Relaxed point defects in Ba3Se6Sr2In2 (R-3m)

Each is one defect in a periodic cell, named by the atoms that it adds and removes. Nearby atoms may have rearranged, and its site needn't be the most stable one. Unless it was free, the lattice is the bulk crystal's, which may come from another functional.

In in place of one Ba atom (Ba47In33Se96Sr32, charge -1), relaxed in r2SCAN:
208
Lattice="-18.217 0 0 -9.1085 -15.7764 0 -9.1085 5.2588 23.9319" pbc="T T T"
Ba -20.498 -11.835 0.007
Ba -15.936 -11.833 0.007
Ba -11.387 -11.828 0.003
Ba -6.83 -11.828 0.003
Ba -18.217 -7.883 0.007
Ba -9.108 -7.865 0.023
Ba -11.367 -3.954 0.022
Ba -6.849 -3.955 0.022
Ba -15.937 -3.947 0.002
Ba -2.28 -3.947 0.002
Ba -13.658 -0.001 0.002
Ba -4.558 0 0.003
Ba 0 0 0.002
Se -11.418 -6.591 1.92
Se -6.798 -6.591 1.918
Se -9.108 -2.593 1.918
Se -25.05 -14.462 1.975
Se -20.497 -14.464 1.982
Se -15.937 -14.464 1.982
Se -11.384 -14.462 1.975
Se -22.775 -10.519 1.981
Se -18.217 -10.517 1.977
Se -13.658 -10.518 1.982
Se -9.108 -10.524 1.972
Se -20.495 -6.569 1.981
Se -15.939 -6.569 1.982
Se -18.217 -2.628 1.975
Se -13.669 -2.626 1.973
Se -4.548 -2.625 1.972
In -9.109 -5.259 3.895
Ba -18.217 -13.156 3.954
Ba -27.326 -13.139 3.957
Ba -22.77 -13.146 3.954
Ba -13.663 -13.146 3.954
Ba -20.502 -9.198 3.954
Ba -15.932 -9.198 3.953
Ba -25.085 -9.138 3.957
Ba -11.348 -9.139 3.959
Ba -22.844 -5.258 3.957
Ba -18.217 -5.26 3.954
Ba -13.59 -5.258 3.958
Ba -11.349 -1.379 3.957
Ba -6.867 -1.378 3.958
Ba -20.501 -1.318 3.957
Ba -15.934 -1.318 3.957
Se -25.044 -11.829 5.934
Se -20.492 -11.83 5.939
Se -15.942 -11.83 5.939
Se -11.389 -11.83 5.935
Se -22.766 -7.89 5.943
Se -18.216 -7.89 5.939
Se -13.666 -7.89 5.943
Se -20.493 -3.948 5.934
Se -15.94 -3.948 5.934
Se -18.216 0.001 5.938
Se -13.659 0.003 5.934
Se -9.108 0.005 5.943
Se -4.558 0.004 5.935
Se -9.108 -7.939 5.996
Se -11.429 -3.919 5.994
Se -6.786 -3.918 5.994
Sr -27.325 -10.521 7.708
Sr -22.774 -10.514 7.695
Sr -18.216 -10.517 7.697
Sr -13.658 -10.514 7.695
Sr -25.076 -6.557 7.662
Sr -20.498 -6.571 7.695
Sr -15.934 -6.572 7.695
Sr -11.357 -6.557 7.662
Sr -9.108 -2.662 7.661
Sr -22.767 -2.627 7.708
Sr -18.216 -2.633 7.695
Sr -13.665 -2.627 7.707
Sr -20.497 1.317 7.695
Sr -15.935 1.317 7.695
Sr -11.384 1.31 7.695
Sr -6.832 1.31 7.695
Se -27.322 -13.155 9.461
Se -22.765 -13.142 9.457
Se -18.214 -13.143 9.457
Se -13.662 -13.143 9.457
Se -25.034 -9.199 9.472
Se -20.489 -9.201 9.457
Se -15.938 -9.201 9.457
Se -11.392 -9.2 9.473
Se -22.763 -5.265 9.473
Se -18.213 -5.26 9.457
Se -13.664 -5.265 9.472
Se -9.105 -5.256 9.48
Se -20.481 -1.307 9.461
Se -15.945 -1.307 9.461
Se -11.376 -1.303 9.472
Se -6.834 -1.304 9.473
In -29.6 -11.823 11.009
In -25.042 -11.823 11.009
In -20.491 -11.828 11.006
In -15.936 -11.829 11.006
In -27.321 -7.886 11.005
In -22.774 -7.88 11.006
In -18.213 -7.883 11.006
In -13.652 -7.88 11.006
In -25.043 -3.94 11.005
In -20.493 -3.944 11.008
In -15.932 -3.944 11.008
In -11.383 -3.939 11.005
In -22.772 0.003 11.008
In -18.213 0.004 11.009
In -13.654 0.003 11.008
In -9.105 -0.004 11.006
In -27.33 -10.521 12.911
In -22.774 -10.519 12.91
In -18.221 -10.522 12.909
In -13.668 -10.519 12.909
In -25.054 -6.577 12.908
In -20.5 -6.58 12.909
In -15.942 -6.58 12.91
In -11.388 -6.576 12.908
In -22.775 -2.634 12.911
In -18.221 -2.634 12.908
In -13.667 -2.634 12.911
In -9.113 -2.636 12.908
In -20.498 1.31 12.908
In -15.943 1.311 12.908
In -11.387 1.31 12.91
In -6.838 1.31 12.909
Se -29.606 -9.206 14.469
Se -25.051 -9.206 14.469
Se -20.495 -9.206 14.47
Se -15.945 -9.206 14.47
Se -27.329 -5.261 14.471
Se -22.774 -5.262 14.469
Se -18.22 -5.263 14.471
Se -13.666 -5.261 14.469
Se -25.051 -1.317 14.469
Se -20.499 -1.318 14.47
Se -15.941 -1.318 14.47
Se -11.389 -1.317 14.469
Se -22.775 2.628 14.471
Se -18.22 2.629 14.47
Se -13.665 2.628 14.471
Se -9.111 2.629 14.47
Sr -29.603 -11.833 16.221
Sr -25.049 -11.833 16.221
Sr -20.495 -11.833 16.222
Sr -15.939 -11.833 16.222
Sr -27.326 -7.89 16.218
Sr -22.771 -7.889 16.22
Sr -18.217 -7.888 16.222
Sr -13.664 -7.889 16.219
Sr -25.047 -3.943 16.218
Sr -20.494 -3.944 16.221
Sr -15.941 -3.944 16.221
Sr -11.388 -3.943 16.218
Sr -22.771 0 16.221
Sr -18.218 0 16.221
Sr -13.664 0 16.221
Sr -9.109 0 16.219
Se -31.882 -10.516 17.986
Se -27.326 -10.515 17.986
Se -22.77 -10.516 17.986
Se -18.217 -10.518 17.989
Se -29.604 -6.574 17.983
Se -25.048 -6.574 17.982
Se -20.495 -6.576 17.986
Se -15.94 -6.576 17.986
Se -27.326 -2.629 17.982
Se -22.774 -2.631 17.986
Se -18.217 -2.63 17.984
Se -13.661 -2.631 17.986
Se -25.051 1.315 17.986
Se -20.495 1.315 17.984
Se -15.94 1.315 17.985
Se -11.384 1.315 17.986
Ba -29.603 -9.204 19.973
Ba -25.047 -9.204 19.973
Ba -20.495 -9.202 19.977
Ba -15.939 -9.202 19.976
Ba -27.325 -5.258 19.965
Ba -22.769 -5.258 19.973
Ba -18.217 -5.256 19.974
Ba -13.665 -5.258 19.972
Ba -25.047 -1.313 19.973
Ba -20.495 -1.315 19.974
Ba -15.939 -1.315 19.975
Ba -11.387 -1.313 19.972
Ba -22.769 2.629 19.974
Ba -18.217 2.631 19.974
Ba -13.665 2.628 19.974
Ba -9.109 2.628 19.976
Se -31.878 -7.887 21.948
Se -27.325 -7.876 21.94
Se -22.773 -7.886 21.948
Se -18.217 -7.889 21.948
Se -20.493 -3.95 21.939
Se -15.94 -3.951 21.938
Se -29.592 -3.95 21.94
Se -25.058 -3.949 21.941
Se -27.326 -0.002 21.948
Se -22.776 0.004 21.938
Se -18.217 0.001 21.93
Se -13.656 0.004 21.938
Se -25.049 3.945 21.948
Se -20.499 3.948 21.938
Se -15.934 3.948 21.938
Se -11.385 3.945 21.948
Ba -27.326 -10.51 23.926
Ba -31.874 -2.633 23.925
Ba -22.778 -2.633 23.925

In in place of one Sr atom (Ba48In33Se96Sr31, charge -1), relaxed in r2SCAN:
208
Lattice="-18.217 0 0 -9.1085 -15.7764 0 -9.1085 5.2588 23.9319" pbc="T T T"
Ba -18.217 -0.002 0.006
Se -25.045 -14.462 1.981
Se -20.494 -14.461 1.973
Se -15.941 -14.461 1.973
Se -11.389 -14.461 1.981
Se -22.769 -10.52 1.973
Se -18.217 -10.519 1.97
Se -13.665 -10.52 1.973
Se -9.108 -10.52 1.971
Se -20.493 -6.577 1.973
Se -15.941 -6.576 1.973
Se -11.386 -6.575 1.97
Se -6.831 -6.576 1.97
Se -18.217 -2.635 1.98
Se -13.664 -2.631 1.971
Se -9.109 -2.631 1.97
Se -4.554 -2.631 1.971
Ba -27.326 -13.144 3.96
Ba -22.769 -13.147 3.957
Ba -18.218 -13.147 3.952
Ba -13.666 -13.147 3.957
Ba -25.05 -9.203 3.953
Ba -20.494 -9.205 3.952
Ba -15.941 -9.205 3.952
Ba -11.385 -9.203 3.952
Ba -22.773 -5.26 3.953
Ba -18.217 -5.263 3.957
Ba -13.661 -5.26 3.953
Ba -9.109 -5.26 3.952
Ba -20.499 -1.318 3.959
Ba -15.936 -1.319 3.959
Ba -11.385 -1.318 3.953
Ba -6.832 -1.317 3.953
Se -25.048 -11.833 5.934
Se -20.492 -11.832 5.929
Se -15.943 -11.831 5.928
Se -11.386 -11.833 5.933
Se -22.77 -7.89 5.928
Se -18.217 -7.893 5.928
Se -13.665 -7.89 5.928
Se -9.109 -7.893 5.929
Se -20.494 -3.945 5.933
Se -15.94 -3.945 5.933
Se -11.389 -3.943 5.929
Se -6.828 -3.943 5.93
Se -18.217 -0.001 5.935
Se -13.662 -0.001 5.934
Se -9.109 0.002 5.928
Se -4.554 0 5.933
Sr -27.325 -10.516 7.709
Sr -22.768 -10.518 7.704
Sr -18.217 -10.518 7.705
Sr -13.666 -10.518 7.703
Sr -25.052 -6.572 7.711
Sr -20.492 -6.578 7.703
Sr -15.942 -6.578 7.703
Sr -11.382 -6.572 7.71
Sr -22.773 -2.631 7.708
Sr -18.216 -2.635 7.706
Sr -13.66 -2.631 7.709
Sr -9.108 -2.634 7.711
Sr -20.498 1.316 7.706
Sr -15.935 1.316 7.706
Sr -11.383 1.316 7.704
Sr -6.833 1.317 7.703
Se -22.761 -13.142 9.447
Se -13.668 -13.142 9.447
Se -25.035 -9.207 9.447
Se -11.395 -9.208 9.446
Se -22.756 -5.265 9.445
Se -18.214 -5.267 9.447
Se -13.673 -5.265 9.446
Se -9.106 -5.258 9.431
Se -11.382 -1.303 9.447
Se -6.828 -1.3 9.446
Se -27.322 -13.152 9.454
Se -18.214 -13.143 9.45
Se -20.489 -9.204 9.45
Se -15.94 -9.204 9.45
Se -20.485 -1.311 9.454
Se -15.943 -1.311 9.454
In -29.592 -11.83 11.019
In -25.049 -11.83 11.017
In -20.496 -11.834 11.011
In -15.93 -11.834 11.012
In -27.325 -7.9 11.022
In -22.772 -7.883 11.006
In -18.214 -7.878 11.012
In -13.655 -7.884 11.006
In -25.032 -3.934 11.019
In -20.494 -3.936 11.018
In -15.931 -3.937 11.018
In -11.397 -3.936 11.022
In -22.764 -0.002 11.019
In -18.212 0.001 11.011
In -13.663 -0.002 11.019
In -9.104 -0.004 11.006
In -27.328 -10.554 12.91
In -22.78 -10.52 12.915
In -18.221 -10.523 12.908
In -13.662 -10.521 12.915
In -25.051 -6.58 12.904
In -20.504 -6.576 12.915
In -15.94 -6.576 12.915
In -11.392 -6.58 12.904
In -22.75 -2.618 12.911
In -18.221 -2.607 12.944
In -13.694 -2.617 12.911
In -9.114 -2.632 12.905
In -20.471 1.292 12.946
In -15.972 1.298 12.945
In -11.39 1.304 12.915
In -6.836 1.304 12.915
Se -20.623 -1.391 14.399
Se -15.822 -1.388 14.401
Se -18.218 2.764 14.4
Se -29.617 -9.204 14.466
Se -25.039 -9.204 14.467
Se -20.494 -9.208 14.467
Se -15.946 -9.208 14.466
Se -27.329 -5.263 14.462
Se -22.772 -5.275 14.467
Se -18.22 -5.269 14.463
Se -13.669 -5.274 14.466
Se -25.062 -1.309 14.468
Se -11.38 -1.309 14.468
Se -22.78 2.629 14.463
Se -13.66 2.629 14.463
Se -9.112 2.629 14.467
Sr -29.602 -11.847 16.224
Sr -25.05 -11.846 16.225
Sr -20.496 -11.835 16.221
Sr -15.94 -11.835 16.22
Sr -27.326 -7.894 16.208
Sr -22.77 -7.892 16.219
Sr -18.218 -7.889 16.221
Sr -13.665 -7.892 16.218
Sr -25.047 -3.944 16.209
Sr -20.486 -3.94 16.225
Sr -15.95 -3.94 16.224
Sr -11.39 -3.944 16.209
Sr -22.762 0.003 16.225
In -18.216 -0.006 16.238
Sr -13.675 0.002 16.225
Sr -9.11 0.001 16.22
Se -31.889 -10.512 17.988
Se -27.326 -10.511 17.985
Se -22.763 -10.513 17.99
Se -18.217 -10.52 17.989
Se -29.601 -6.575 17.984
Se -25.051 -6.575 17.984
Se -20.496 -6.587 17.989
Se -15.938 -6.587 17.989
Se -18.218 -2.706 18.021
Se -27.327 -2.634 17.985
Se -22.78 -2.636 17.985
Se -13.656 -2.637 17.986
Se -25.06 1.317 17.989
Se -20.561 1.349 18.021
Se -15.875 1.349 18.021
Se -11.376 1.316 17.99
Ba -20.476 -1.306 19.922
Ba -15.959 -1.306 19.921
Ba -18.218 2.605 19.92
Ba -29.603 -9.21 19.96
Ba -25.048 -9.21 19.961
Ba -20.493 -9.205 19.968
Ba -15.94 -9.205 19.968
Ba -27.325 -5.261 19.962
Ba -22.766 -5.258 19.961
Ba -18.216 -5.276 19.978
Ba -13.667 -5.259 19.961
Ba -25.044 -1.313 19.961
Ba -11.39 -1.313 19.961
Ba -22.785 2.636 19.977
Ba -13.649 2.635 19.978
Ba -9.109 2.628 19.968
Se -31.879 -7.89 21.948
Se -27.325 -7.89 21.946
Se -22.772 -7.89 21.948
Se -29.602 -3.946 21.946
Se -25.048 -3.945 21.946
Se -20.498 -3.942 21.948
Se -15.935 -3.942 21.948
Se -27.325 -0.002 21.949
Se -22.77 -0.007 21.948
Se -18.217 -0.002 21.943
Se -13.664 -0.008 21.948
Se -20.489 3.944 21.948
Se -15.946 3.944 21.948
Se -18.217 -7.901 21.963
Se -25.058 3.948 21.963
Se -11.376 3.948 21.963
Ba -29.602 -6.575 23.921
Ba -25.049 -6.575 23.921
Ba -20.496 -6.571 23.924
Ba -15.937 -6.572 23.924
Ba -27.325 -2.632 23.921
Ba -22.768 -2.63 23.919
Ba -18.216 -2.629 23.914
Ba -13.665 -2.63 23.919
Ba -25.046 1.309 23.924
Ba -20.492 1.312 23.914
Ba -15.942 1.312 23.915
Ba -11.388 1.309 23.924
Ba -22.766 5.257 23.924
Ba -18.217 5.254 23.919
Ba -13.667 5.257 23.924
